Relaxed surfaces of Y16Zr21N40 (R-3m)

Miller indices refer to the conventional cell with roughly a = 6.6 Å, c = 80.4 Å. A slab's termination, or an adsorbate's site, needn't be the most stable one. Unless it was free, the lattice is the bulk crystal's, which may come from another functional.

A (11-26) slab (160 N, 64 Y and 84 Zr atoms), relaxed in PBEsol with the first 162 atoms held:
308
Lattice="11.4448 0 0 3.8149 27.5812 0 0 0 30.6893" pbc="T T F"
N 8.631 6.551 11.893
N 3.736 0.927 12.122
N 9.537 0.96 12.13
Zr 4.769 7.854 12.129
Zr 10.491 7.854 12.129
N 11.445 14.748 12.129
N 5.801 14.782 12.137
Y 5.722 2.197 12.435
Zr 11.442 2.198 12.435
N 12.351 9.158 12.366
N 8.62 23.075 12.417
N 6.628 9.118 12.527
Zr 7.63 16.147 12.474
Y 13.325 16.188 12.484
N 14.343 23.044 12.54
N 1.907 3.421 12.737
Zr 4.79 24.123 12.703
N 7.725 3.478 12.751
Y 2.861 10.485 12.779
Y 8.583 10.485 12.778
N 9.347 17.4 12.784
N 3.815 17.529 12.815
Zr 10.512 24.105 12.775
N 6.581 25.533 12.919
N 10.539 11.855 13.032
Y 3.814 4.828 13.084
Zr 9.537 4.836 13.086
Zr 5.765 18.78 13.124
N 4.816 11.816 13.192
N 12.303 25.454 13.239
N 5.722 6.242 13.433
N 11.349 6.175 13.416
Zr 6.675 13.115 13.43
Zr 12.397 13.116 13.425
N 13.426 19.835 13.384
N 7.63 19.905 13.401
Y 8.57 26.701 13.401
Y 14.292 26.712 13.356
Zr 11.445 20.487 13.545
N 0.993 0.548 13.659
Y 1.907 7.459 13.733
Zr 7.63 7.459 13.733
N 8.544 14.402 13.675
Y 3.815 21.249 13.733
N 6.715 0.515 13.792
N 2.822 14.369 13.807
Zr 7.63 22.012 13.921
Zr 2.862 1.801 14.041
Zr 8.585 1.802 14.037
N 9.537 8.675 14.033
N 3.911 8.742 14.05
Y 4.782 15.786 14.111
Y 10.505 15.797 14.065
N 11.445 22.594 14.065
N 5.649 22.664 14.082
N 6.771 17.044 14.227
N 10.444 3.102 14.275
Zr 13.309 23.719 14.343
N 4.721 3.062 14.435
Zr 5.722 10.081 14.38
Y 11.445 10.089 14.382
N 12.494 16.965 14.548
Y 0.954 4.432 14.688
Y 6.676 4.432 14.688
N 7.535 11.44 14.716
N 1.907 11.496 14.73
Zr 8.562 18.393 14.692
N 3.815 24.97 14.651
N 9.728 25.098 14.683
Zr 2.84 18.375 14.764
N 8.631 5.799 14.94
N 4.732 19.454 14.926
Zr 3.817 12.72 15.031
Y 9.537 12.72 15.032
N 10.454 19.424 15.05
Y 5.75 26.311 14.982
Zr 11.445 26.351 14.992
N 2.909 5.759 15.101
N 9.459 0.136 15.329
N 3.815 0.169 15.337
Zr 4.769 7.063 15.337
Zr 10.491 7.063 15.337
N 5.722 13.957 15.337
N 11.523 13.99 15.345
Zr 5.72 1.406 15.643
Y 11.445 1.406 15.643
N 6.628 8.366 15.573
N 14.343 22.283 15.624
N 12.351 8.327 15.734
Y 7.603 15.396 15.692
Zr 13.352 15.356 15.682
N 8.62 22.253 15.748
N 7.63 2.629 15.945
Zr 10.512 23.332 15.91
N 2.002 2.686 15.959
Y 2.861 9.694 15.986
Y 8.583 9.693 15.987
N 3.624 16.609 15.991
N 9.537 16.737 16.023
Zr 4.79 23.314 15.982
N 12.303 24.742 16.127
N 4.816 11.063 16.24
Zr 3.815 4.045 16.294
Y 9.537 4.037 16.292
Zr 11.488 17.988 16.332
N 10.539 11.024 16.399
N 6.581 24.663 16.447
N 5.627 5.383 16.624
N 11.445 5.45 16.641
Zr 6.675 12.324 16.633
Zr 12.397 12.323 16.637
N 7.703 19.043 16.592
N 13.352 19.113 16.609
Y 8.57 25.921 16.563
Y 14.292 25.91 16.609
Zr 5.722 19.695 16.753
Zr 1.907 6.667 16.941
Y 7.63 6.667 16.941
N 2.822 13.611 16.883
Y 9.537 20.458 16.941
N 10.53 27.337 16.867
N 8.544 13.578 17.015
N 4.808 27.305 16.999
Zr 13.352 21.22 17.129
Zr 2.862 1.011 17.244
Zr 8.585 1.01 17.249
N 3.815 7.884 17.241
N 9.633 7.951 17.258
Y 4.782 15.006 17.273
Y 10.505 14.995 17.319
N 5.722 21.802 17.273
N 11.371 21.872 17.29
N 12.494 16.253 17.435
N 4.721 2.31 17.483
N 10.444 2.271 17.642
Y 5.723 9.298 17.59
Zr 11.445 9.289 17.588
Zr 7.587 22.927 17.55
N 6.771 16.174 17.755
Y 0.954 3.641 17.896
Y 6.676 3.641 17.895
N 1.812 10.648 17.923
N 7.63 10.705 17.937
Zr 2.84 17.602 17.899
N 9.537 24.178 17.859
N 4.005 24.306 17.891
Zr 8.562 17.584 17.971
N 2.909 5.007 18.147
N 10.454 18.663 18.134
Y 3.815 11.929 18.239
Zr 9.54 11.928 18.239
Y 11.472 25.519 18.19
Zr 5.722 25.56 18.2
N 8.631 4.968 18.308
N 4.732 18.632 18.258
Zr 4.769 6.271 18.545
Zr 10.491 6.271 18.545
N 11.445 13.165 18.544
N 7.551 26.925 18.537
N 13.352 26.959 18.545
N 5.801 13.199 18.553
N 12.351 7.575 18.781
Y 10.589 17.485 7.766
Y 11.692 11.714 7.999
N 12.412 18.58 8.255
N 2.032 12.972 8.445
Y 9.625 14.353 8.563
Zr 3.028 19.909 8.628
N 4.726 20.886 8.722
Zr 3.872 14.172 8.82
N 11.452 15.679 8.927
N 5.686 15.382 9.048
Zr 10.688 8.69 9.147
Y 7.516 16.877 9.24
N 12.409 9.907 9.31
Zr 13.265 16.966 9.311
N 14.266 23.91 9.429
Y 8.671 11.295 9.529
Y 2.895 11.217 9.63
N 9.643 18.264 9.58
N 3.521 18.218 9.661
Zr 4.495 24.823 9.777
Y 9.618 5.577 9.948
N 10.57 12.623 9.86
N 4.771 12.698 9.891
Zr 11.539 19.393 10.13
N 6.748 26.218 10.077
N 11.48 7.047 10.225
Zr 12.408 13.925 10.166
N 13.333 20.637 10.199
Y 8.632 27.453 10.209
Zr 6.601 13.941 10.31
N 7.696 20.758 10.346
N 2.861 15.199 10.389
Zr 5.709 21.305 10.382
Y 7.695 8.189 10.515
N 8.511 15.189 10.487
N 6.903 1.24 10.642
Zr 1.898 8.31 10.688
Y 9.517 22.038 10.673
Zr 13.293 22.786 10.748
N 1.167 1.47 10.78
N 9.634 9.552 10.811
Y 4.753 16.636 10.759
N 5.703 23.47 10.829
N 3.813 9.442 10.895
Y 10.426 16.513 10.928
Zr 8.563 2.451 11.031
N 12.458 17.806 11.036
N 11.312 23.321 11.01
Zr 2.867 2.579 11.072
N 4.635 3.799 11.232
N 10.416 3.927 11.226
Y 5.692 10.884 11.2
Zr 11.443 10.951 11.162
N 6.786 17.734 11.218
Zr 7.479 24.656 11.333
Y 6.529 5.124 11.388
Zr 8.465 19.2 11.433
Y 0.933 5.31 11.513
N 1.852 12.217 11.483
N 7.655 12.253 11.464
N 4.056 25.816 11.502
N 9.432 25.877 11.458
Zr 2.909 19.176 11.58
Zr 5.639 27.238 11.604
N 10.413 20.281 11.709
Y 11.505 27.043 11.741
N 2.895 6.694 11.775
Zr 9.548 13.492 11.756
Y 3.787 13.514 11.89
N 4.715 20.186 11.912
Y 5.719 0.631 18.839
Zr 11.409 0.63 18.829
N 8.629 21.523 18.762
N 6.602 7.541 18.93
Y 13.31 14.67 18.946
N 14.376 21.423 18.971
Zr 7.687 14.443 19.051
Zr 10.437 22.529 19.097
N 1.845 1.856 19.186
N 7.725 1.867 19.195
Y 2.896 8.84 19.206
N 3.926 15.821 19.211
N 9.292 15.885 19.151
Zr 4.873 22.492 19.223
N 10.677 10.393 19.279
Zr 5.872 17.04 19.347
Y 3.799 3.228 19.442
Y 8.847 8.957 19.541
N 4.799 10.122 19.48
N 6.536 23.972 19.456
Zr 9.474 3.284 19.603
Zr 12.356 11.682 19.604
N 12.337 23.9 19.641
N 11.413 4.551 19.713
N 13.483 18.381 19.665
Zr 6.799 11.392 19.771
N 8.414 12.676 19.824
N 7.651 18.229 19.842
Y 14.362 25.196 19.758
N 5.649 4.643 19.863
Zr 11.498 18.91 19.932
Y 8.566 25.071 19.884
N 2.65 12.886 20.032
Y 3.833 19.66 20.006
Y 1.845 5.895 20.147
N 9.476 7.004 20.17
N 4.806 26.529 20.228
Zr 7.638 20.394 20.29
N 5.651 20.951 20.325
N 10.464 26.48 20.255
Zr 7.796 5.888 20.357
N 3.83 7.103 20.384
Zr 2.78 0.214 20.544
Y 4.744 14.222 20.453
N 11.456 21.066 20.481
Zr 8.542 0.23 20.614
N 6.616 15.493 20.598
Zr 13.251 22.309 20.553
N 10.457 1.416 20.692
Zr 5.833 8.429 20.705
N 4.668 1.491 20.923
N 7.306 9.808 20.898
Zr 8.846 16.853 20.884
N 9.82 23.481 21.003
Y 0.806 2.888 21.067
N 8.52 4.133 21.13
N 3.693 23.441 21.104
N 10.522 17.778 21.236
N 2.785 4.134 21.412
Zr 11.521 24.737 21.353
Y 5.823 24.758 21.449
Y 6.764 2.872 21.504
Zr 4.857 5.464 21.643
N 7.606 26.206 21.596
N 6.415 6.742 21.753
N 13.325 26.004 21.751
Zr 9.436 27.423 21.872
N 8.611 20.825 21.95
Zr 10.311 21.8 22.047
Y 15.236 27.507 22.109
N 7.367 0.815 22.207
N 1.871 1.239 22.205
N 12.369 23.136 22.42
Zr 3.613 2.639 22.509
N 5.216 3.785 22.852
Y 14.184 24.247 22.911

A (10-14) slab (80 N, 32 Y and 42 Zr atoms), relaxed in PBEsol:
154
Lattice="6.6076 0 0 0 27.8438 0 0 0 26.3643" pbc="T T F"
N 4.856 6.582 7.731
Zr 4.885 13.506 7.803
N 4.965 20.404 7.963
Y 6.557 7.82 8.124
N 6.369 14.747 8.203
Zr 3.446 7.825 8.346
N 3.438 14.754 8.336
Y 3.383 21.92 8.258
Zr 6.511 21.69 8.431
N 6.588 1.093 8.486
N 3.293 0.665 8.688
Y 1.644 16.217 8.738
N 1.754 9.349 8.779
N 4.894 9.273 8.834
Y 4.945 16.43 8.822
N 1.446 23.125 8.799
N 5.148 23.137 8.878
Zr 1.698 2.085 9.001
Zr 4.876 2.074 9.001
N 3.277 3.684 9.048
Zr 3.312 26.609 9.2
Y 0.056 10.851 9.271
Zr 3.264 10.78 9.417
N 0.071 17.884 9.392
N 0.013 3.698 9.53
N 3.234 17.859 9.458
Zr 0.043 24.639 9.532
Y 4.928 5.239 9.558
N 4.877 12.475 9.644
Y 1.689 5.174 9.791
Zr 4.908 19.421 9.775
N 1.776 12.33 9.895
Zr 1.665 19.247 10.004
N 1.54 26.087 10.043
N 5.084 26.067 10.036
N 0.025 7.029 10.35
N 3.323 7.006 10.295
Y 0.037 13.932 10.404
Zr 3.271 13.924 10.416
N 3.3 20.858 10.427
N 6.595 20.856 10.375
Y 6.604 27.772 10.449
Zr 1.623 8.479 10.938
N 1.728 15.481 10.941
N 1.554 1.621 11.029
N 5.029 1.62 11.025
Zr 5.011 8.509 10.966
N 4.874 15.507 10.987
Y 1.72 22.463 11.058
Y 4.903 22.484 11.118
N 0.016 9.988 11.446
N 3.318 10.011 11.389
Zr 6.579 3.031 11.556
Zr 3.314 17.012 11.576
Y 6.594 17.022 11.578
N 0.02 24.077 11.562
N 3.308 24.034 11.819
N 1.725 18.618 12.022
N 4.864 18.628 12.036
Zr 3.291 1.242 12.101
N 1.509 4.663 12.075
N 5.114 4.667 12.109
Y 1.645 11.603 12.088
Y 4.975 11.619 12.053
Zr 1.703 25.594 12.191
Zr 4.924 25.6 12.195
Y 3.331 6.096 12.493
Zr 6.604 6.15 12.5
N 3.309 13.255 12.578
N 0.001 26.906 12.634
N 3.311 26.972 12.606
N 0.007 13.22 12.69
Zr 3.312 20.131 12.7
Y 6.597 20.142 12.688
N 1.6 7.73 13.029
N 5.022 7.733 13.075
Zr 1.659 14.695 13.174
Zr 4.963 14.716 13.19
N 1.718 21.679 13.289
N 4.904 21.682 13.335
N 3.305 2.506 13.73
Zr 0.008 9.281 13.664
Y 3.293 9.27 13.676
N 3.31 16.192 13.675
N 0.007 2.44 13.759
N 0.005 16.157 13.786
Y 0.027 23.316 13.872
Zr 3.3 23.262 13.864
Zr 1.62 3.812 14.17
Zr 5.006 3.818 14.173
Zr 6.595 0.326 14.263
N 1.56 10.784 14.328
N 5.029 10.794 14.343
Y 1.671 17.792 14.311
Y 4.949 17.809 14.276
N 1.81 24.745 14.256
N 4.813 24.749 14.29
N 0.004 5.378 14.545
N 3.324 5.335 14.803
Zr 0.01 12.4 14.788
Y 3.29 12.39 14.786
Zr 3.275 26.38 14.809
N 3.32 19.424 14.918
N 0.015 19.401 14.976
Y 1.599 6.928 15.246
Y 5.024 6.948 15.306
N 1.725 27.792 15.34
N 4.858 27.791 15.336
N 1.57 13.905 15.377
N 5.032 13.93 15.423
Zr 1.707 20.903 15.399
Zr 4.926 20.933 15.427
Y 3.3 1.64 15.915
N 6.604 8.554 15.937
Zr 6.574 15.488 15.949
N 3.292 8.555 15.989
Y 3.341 15.48 15.96
N 3.328 22.383 16.015
N 0.02 22.406 16.069
N 1.781 3.345 16.328
N 4.844 3.325 16.322
Zr 4.969 10.164 16.36
N 5.08 17.081 16.47
Zr 1.604 9.991 16.589
Y 4.993 24.238 16.574
N 1.573 16.937 16.72
Zr 3.346 4.773 16.832
Y 1.625 24.173 16.806
N 3.317 25.714 16.835
N 6.538 11.553 16.906
Zr 6.568 18.632 16.947
N 3.375 11.528 16.972
Y 3.359 18.561 17.093
Zr 0.008 2.803 17.164
N 6.581 25.728 17.316
Zr 1.572 27.338 17.363
Zr 5.002 27.327 17.363
N 1.845 6.275 17.486
Y 1.642 12.982 17.542
N 1.59 20.139 17.53
N 4.749 6.287 17.565
Y 4.948 13.195 17.626
N 5.058 20.063 17.586
N 6.596 0.903 17.676
N 3.284 0.475 17.878
Zr 3.207 7.722 17.933
N 0.134 14.657 18.028
Zr 0.142 21.587 18.019
Y 0.079 7.492 18.106
N 3.065 14.664 18.161
Y 3.253 21.592 18.24
N 1.661 9.008 18.401
Zr 1.581 15.906 18.561
N 1.552 22.83 18.633

A (11-23) slab (160 N, 64 Y and 84 Zr atoms), relaxed in PBEsol with the first 144 atoms held:
308
Lattice="11.4448 0 0 -1.9075 26.981 0 0 0 29.7393" pbc="T T F"
Zr 0.975 0.699 11.939
Zr 6.698 0.708 11.865
N 8.488 2.134 11.912
Zr 0 14.35 11.921
Y 5.723 14.359 11.922
N 1.812 15.739 12.093
N 7.63 15.798 12.1
N 2.766 2.094 12.24
Y 4.755 3.357 12.206
Y 10.477 3.351 12.252
N 6.715 4.799 12.339
Y 3.815 17.049 12.254
Zr 9.54 17.048 12.254
N 0 18.313 12.41
N 5.801 18.347 12.414
N 0.993 4.783 12.474
Zr 2.862 6.09 12.564
Zr 8.585 6.09 12.569
N 4.721 7.408 12.646
Zr 7.63 19.743 12.587
Y 1.88 19.784 12.592
N 9.347 21.024 12.745
N 10.444 7.388 12.81
N 3.815 21.155 12.761
Y 0.954 8.779 12.899
Y 6.676 8.779 12.898
Zr 5.765 22.434 12.919
N 2.909 10.166 12.986
N 1.981 23.512 13.052
N 7.63 23.584 13.061
Zr 0 24.179 13.134
N 8.631 10.145 13.15
Zr 4.769 11.468 13.23
Zr 10.491 11.468 13.23
Y 3.815 24.958 13.23
N 0.906 12.79 13.31
Zr 7.63 25.738 13.326
N 0 26.333 13.4
N 5.649 26.404 13.409
Zr 3.772 0.502 13.542
N 6.628 12.77 13.474
Y 2.861 14.157 13.562
Y 8.583 14.157 13.562
N 5.722 1.78 13.699
N 0.19 1.912 13.716
N -0.906 15.547 13.651
N 4.816 15.527 13.814
Zr 1.907 3.193 13.874
Y 7.657 3.152 13.869
Zr 0.952 16.846 13.892
Zr 6.675 16.845 13.896
N 3.736 4.589 14.046
N 8.544 18.153 13.986
N 9.537 4.623 14.05
N 2.822 18.136 14.122
Zr -0.003 5.888 14.206
Y 5.722 5.887 14.206
Y -0.94 19.585 14.208
N 6.771 20.842 14.221
Y 4.782 19.579 14.255
N 1.907 7.138 14.36
N 7.725 7.196 14.368
Y 3.814 8.576 14.538
Zr 9.537 8.585 14.539
N 1.049 20.801 14.548
Zr 8.562 22.236 14.521
Zr 2.84 22.227 14.595
N 4.732 23.318 14.628
N -0.096 9.953 14.708
N 5.722 10.022 14.716
N -0.991 23.302 14.755
Y 1.907 11.265 14.87
Zr 7.63 11.265 14.87
N 9.537 12.509 15.023
N 3.911 12.578 15.032
N 2.898 26.21 14.985
Zr 0.975 0.304 15.144
N 8.62 26.194 15.111
Zr 6.698 0.295 15.218
N 2.766 1.73 15.191
Zr 5.722 13.946 15.2
Y 0 13.955 15.201
N 7.535 15.335 15.372
N 1.907 15.393 15.379
N 8.488 1.689 15.519
Y 4.755 2.946 15.531
Y 10.477 2.952 15.485
Zr 3.817 16.643 15.533
Y 9.537 16.644 15.533
N 0.993 4.395 15.618
N 0.079 17.942 15.693
N 5.722 17.908 15.689
N 6.715 4.378 15.753
Zr 2.862 5.685 15.848
Zr 8.585 5.686 15.843
N 10.444 7.004 15.925
Zr 1.907 19.338 15.866
Y 7.603 19.379 15.871
N 3.624 20.619 16.024
N 9.537 20.751 16.04
N 4.721 6.984 16.089
Y 0.954 8.374 16.177
Y 6.676 8.374 16.178
Zr 0.043 22.029 16.198
N 8.631 9.761 16.265
N 7.703 23.108 16.331
N 1.907 23.179 16.34
N 2.909 9.741 16.429
Zr 5.722 23.774 16.413
Zr 4.769 11.063 16.509
Zr 10.491 11.063 16.509
Y 9.537 24.554 16.509
N 6.628 12.386 16.589
Zr 1.907 25.333 16.605
N 5.722 25.928 16.679
N -0.074 26 16.688
Zr 9.494 0.097 16.821
N 0.906 12.365 16.753
Y 2.861 13.752 16.841
Y 8.583 13.752 16.841
N 4.816 15.143 16.93
N 0 1.376 16.978
N 5.913 1.507 16.995
Y 1.935 2.747 17.148
N -0.906 15.123 17.093
Zr 7.63 2.788 17.153
Zr 0.952 16.441 17.175
Zr 6.675 16.441 17.17
N 3.815 4.218 17.329
N 9.459 4.184 17.325
N 2.822 17.748 17.265
N 8.544 17.732 17.401
Y 0 5.482 17.485
Zr 5.72 5.483 17.485
Y -0.94 19.174 17.534
Y 4.782 19.18 17.487
N 1.049 20.437 17.499
N 7.63 6.733 17.639
N 2.002 6.792 17.647
Zr 3.815 8.18 17.818
Y 9.537 8.172 17.817
N 6.771 20.397 17.827
Zr 2.84 21.832 17.8
Zr 8.562 21.823 17.874
Y -0.869 20.486 7.754
N 0.948 21.657 8.11
Y 2.1 12.086 8.342
Zr 3.021 23.019 8.325
N 4.726 23.993 8.299
N 3.981 13.291 8.616
Y 0.187 14.87 8.642
N 4.736 0.101 8.674
Zr 5.758 14.654 8.825
Zr 6.415 1.056 8.88
N 7.46 15.986 8.943
Y 9.436 17.402 8.908
N 8.651 2.444 8.994
Y 10.557 3.678 8.967
N 1.948 16.224 8.957
Zr 3.808 17.438 9.15
N -0.023 18.876 9.107
N 1.235 5.11 9.205
N 6.934 5.37 9.336
N 5.622 18.658 9.261
Y 7.485 20.139 9.283
Zr 1.796 20.188 9.358
Zr 2.92 6.389 9.486
Zr 8.647 6.508 9.503
N 10.406 7.745 9.513
Y 0.837 9.128 9.525
N 9.62 21.498 9.458
N 4.718 7.771 9.634
Y 6.642 9.184 9.613
N 3.505 21.468 9.552
N 2.872 10.623 9.836
N 1.884 23.933 9.8
N 8.703 10.64 9.869
Zr 0.085 22.69 9.867
N 7.7 24.073 9.923
Zr 5.709 24.611 9.895
Zr 10.408 11.792 10.04
Zr 4.674 11.946 10.092
N 0.963 13.205 10.077
N 6.545 13.277 10.051
Y 9.531 25.381 10.08
Zr 1.869 26.126 10.124
N 5.698 26.814 10.088
Y 2.857 14.582 10.27
Y 8.574 14.579 10.272
N 4.798 15.941 10.317
N -0.109 26.679 10.295
Zr 9.39 1.062 10.444
N -0.091 2.289 10.418
Zr 7.581 3.658 10.395
N -0.901 15.951 10.412
N 5.971 2.255 10.475
Zr 6.657 17.248 10.532
Y 1.967 3.495 10.557
Zr 0.912 17.287 10.552
N 2.836 18.571 10.638
N 9.518 4.957 10.662
N 8.485 18.544 10.71
N 3.787 5.084 10.79
Zr 5.748 6.274 10.817
Y 0.046 6.264 10.862
Y 4.747 20.019 10.851
N 2.005 7.596 10.981
N 7.61 7.611 11.025
Y -1.034 19.918 10.997
N 0.993 21.225 10.965
Zr 3.799 9.008 11.148
Y 9.537 8.989 11.234
N 6.785 21.175 11.155
Zr 8.47 22.664 11.196
N 5.665 10.31 11.338
Zr 2.905 22.642 11.34
N -1.037 23.759 11.334
N 0.004 10.407 11.365
Y 7.602 11.679 11.541
N 4.714 23.685 11.545
Zr 1.857 11.672 11.557
N 9.637 12.963 11.731
N 8.626 26.62 11.672
N 3.817 12.91 11.765
N 2.929 26.594 11.904
N -1.021 22.917 17.835
N 0.001 9.634 18.018
N 5.635 9.551 17.976
Y 7.68 10.869 18.101
N 4.726 22.891 18.067
Zr 1.874 10.873 18.219
N 8.637 25.825 18.193
N 3.763 12.15 18.403
N 9.627 12.225 18.4
N 2.944 25.747 18.402
Zr -1.001 26.868 18.399
Y 5.716 13.506 18.55
Zr 4.882 26.849 18.543
N 8.478 1.348 18.58
Zr 0 13.542 18.551
Y 4.843 2.613 18.742
N 7.614 14.96 18.713
N 2.816 1.307 18.775
N 1.824 14.914 18.762
Y 10.511 2.507 18.888
Y 3.769 16.252 18.891
Zr 9.504 16.274 18.916
N 0.027 17.464 18.946
N 6.768 3.967 19.03
N 0.977 3.969 19.112
N 5.745 17.558 19.079
Zr 2.891 5.275 19.235
Zr 8.588 5.261 19.19
Y 1.853 19.042 19.179
Zr 7.676 18.873 19.35
N 3.914 20.237 19.318
N 9.286 20.276 19.268
Zr 5.869 21.467 19.297
N 4.692 6.594 19.371
N 10.46 6.576 19.41
N 2.02 22.826 19.448
Y 6.631 7.916 19.5
Y 0.943 8.041 19.574
N 2.966 9.301 19.558
Zr 4.808 10.539 19.643
N 7.653 22.7 19.65
Zr 0.039 23.38 19.616
N 8.566 9.327 19.739
Y 3.822 24.131 19.659
N 0.938 12.014 19.766
Zr 7.641 24.9 19.844
N 5.65 25.44 19.817
N 0.021 25.573 19.936
Zr 1.819 26.817 19.864
N 6.671 11.842 19.975
Zr 10.566 10.701 20.115
Y 2.847 13.332 20.149
N -0.855 14.829 20.087
N 0.305 1.057 20.187
Y 8.759 13.344 20.24
N 4.838 14.741 20.241
Zr 6.61 16.009 20.238
Zr 0.89 16.165 20.243
N 5.63 1.019 20.275
Zr 2.016 2.335 20.391
N 8.314 17.154 20.413
Y 7.783 2.381 20.459
N 9.635 3.861 20.474
N 2.599 17.44 20.539
N 3.822 3.64 20.635
Zr 0.015 5.098 20.585
N 6.611 20.09 20.748
Y 5.824 5.091 20.837
N 1.842 6.309 20.784
N 7.73 6.418 20.781
Y 4.7 18.847 20.774
Zr 9.457 7.783 20.935
Zr 8.841 21.476 20.859
Y 3.736 7.864 21.062
N -0.373 8.989 21.13
N 5.612 9.302 21.128
N -0.922 22.429 21.067
Zr 7.501 10.517 21.222
N 9.236 11.59 21.447
N 8.622 25.514 21.441
Zr -1.116 26.485 21.413
N 2.861 0.864 21.627
Y 4.686 2.021 21.986
